Relaxed surfaces of MnNbCo2 (Fm-3m)

Miller indices refer to the conventional cell with roughly a = 6.0 Å. A slab's termination, or an adsorbate's site, needn't be the most stable one. Unless it was free, the lattice is the bulk crystal's, which may come from another functional.

A (110) slab (10 Co, 5 Mn and 5 Nb atoms, net moment 28.8 μB), relaxed in r2SCAN:
20
Lattice="4.2168 0 0 0 5.9635 0 0 0 23.2136" pbc="T T F"
Mn 0 0 7.354
Nb 0 2.982 7.418
Co 2.108 1.504 7.529
Co 2.108 4.46 7.529
Nb 2.108 0 9.51
Co 0 1.508 9.497
Mn 2.108 2.982 9.496
Co 0 4.455 9.497
Mn 0 0 11.607
Co 2.108 1.501 11.607
Nb 0 2.982 11.607
Co 2.108 4.462 11.607
Nb 2.108 0 13.704
Co 0 1.508 13.717
Mn 2.108 2.982 13.718
Co 0 4.455 13.717
Co 2.108 1.504 15.684
Co 2.108 4.46 15.684
Nb 0 2.982 15.796
Mn 0 0 15.86

A (331) slab (32 Co, 16 Mn and 16 Nb atoms, net moment 95.9 μB), relaxed in r2SCAN:
64
Lattice="4.2168 0 0 0 18.3807 0 0 0 25.7249" pbc="T T F"
Mn 0 0.021 7.443
Co 0 7.667 7.868
Co 2.108 16.898 7.965
Nb 0 15.513 8.105
Nb 2.108 6.249 8.17
Co 0 4.828 8.509
Co 2.108 14.106 8.577
Mn 2.108 3.314 8.697
Mn 0 12.606 8.731
Co 0 1.92 9.209
Co 2.108 11.156 9.181
Nb 2.108 0.525 9.405
Nb 0 9.689 9.496
Co 2.108 8.231 9.714
Co 0 17.401 9.809
Mn 0 6.765 10.126
Mn 2.108 15.968 10.172
Co 2.108 5.323 10.443
Co 0 14.532 10.478
Nb 0 3.853 10.802
Nb 2.108 13.054 10.809
Co 2.108 2.435 11.162
Co 0 11.607 11.176
Mn 0 0.966 11.498
Mn 2.108 10.162 11.481
Co 0 8.724 11.834
Co 2.108 17.899 11.845
Nb 2.108 7.258 12.157
Nb 0 16.451 12.191
Co 0 5.813 12.515
Co 2.108 14.994 12.532
Mn 2.108 4.355 12.861
Mn 0 13.542 12.864
Co 0 2.903 13.193
Co 2.108 12.084 13.21
Nb 2.108 1.446 13.534
Nb 0 10.639 13.568
Co 2.108 9.173 13.891
Co 0 18.378 13.88
Mn 0 7.735 14.244
Mn 2.108 16.931 14.226
Co 2.108 6.29 14.549
Co 0 15.462 14.563
Nb 0 4.843 14.916
Nb 2.108 14.044 14.923
Co 2.108 3.365 15.247
Co 0 12.574 15.282
Mn 0 1.929 15.553
Mn 2.108 11.132 15.599
Co 2.108 0.496 15.916
Co 0 9.666 16.011
Nb 2.108 8.208 16.229
Nb 0 17.372 16.32
Co 0 6.741 16.544
Co 2.108 15.977 16.516
Mn 2.108 5.291 16.994
Mn 0 14.583 17.028
Co 0 3.791 17.148
Co 2.108 13.069 17.216
Nb 2.108 2.384 17.62
Nb 0 11.648 17.555
Co 0 0.999 17.76
Co 2.108 10.23 17.857
Mn 2.108 17.876 18.282

A (111) slab (12 Co, 6 Mn and 6 Nb atoms, net moment 36.5 μB), relaxed in r2SCAN with the first 10 atoms held:
24
Lattice="4.2168 0 0 0 7.3037 0 0 0 25.1091" pbc="T T F"
Co 0 0 10.833
Co 2.108 3.652 10.833
Mn 0 2.435 11.694
Mn 2.108 6.086 11.694
Co 2.108 1.217 12.555
Co 0 4.869 12.555
Nb 0 0 13.415
Nb 2.108 3.652 13.415
Co 0 2.435 14.276
Co 2.108 6.086 14.276
Co 0 4.868 7.589
Mn 0 0.048 8.279
Mn 2.108 3.589 8.302
Co 2.108 6.066 9.114
Co 0 2.45 9.227
Nb 2.108 1.204 9.877
Nb 0 4.881 9.955
Mn 0 4.86 15.103
Mn 2.108 1.229 15.207
Co 0 7.281 15.936
Co 2.108 3.684 16.03
Nb 0 2.364 16.715
Nb 2.108 6.159 16.764
Co 0 4.858 17.477

A (211) slab (18 Co, 9 Mn and 9 Nb atoms, net moment 56.1 μB), relaxed in r2SCAN:
36
Lattice="4.2168 0 0 0 10.3291 0 0 0 24.5183" pbc="T T F"
Mn 2.108 0.019 7.428
Co 2.108 2.599 7.526
Nb 2.108 5.185 7.53
Co 2.108 7.736 7.523
Nb 0 1.719 8.617
Co 0 4.304 8.586
Mn 0 6.9 8.553
Co 0 9.461 8.641
Co 2.108 0.856 9.833
Mn 2.108 3.433 9.837
Co 2.108 6.012 9.799
Nb 2.108 8.61 9.822
Co 0 2.574 11.043
Nb 0 5.163 11.043
Mn 0 10.319 11.039
Co 0 7.742 11.053
Nb 2.108 1.722 12.259
Co 2.108 4.311 12.253
Mn 2.108 6.886 12.259
Co 2.108 9.461 12.265
Co 0 0.869 13.476
Mn 0 3.453 13.479
Co 0 6.031 13.466
Nb 0 8.609 13.476
Mn 2.108 0.01 14.681
Co 2.108 2.587 14.686
Nb 2.108 5.162 14.696
Co 2.108 7.761 14.72
Nb 0 1.724 15.901
Co 0 4.311 15.877
Co 0 9.468 15.933
Mn 0 6.872 15.966
Co 2.108 0.844 16.993
Co 2.108 6.036 16.995
Nb 2.108 8.587 16.989
Mn 2.108 3.424 17.09
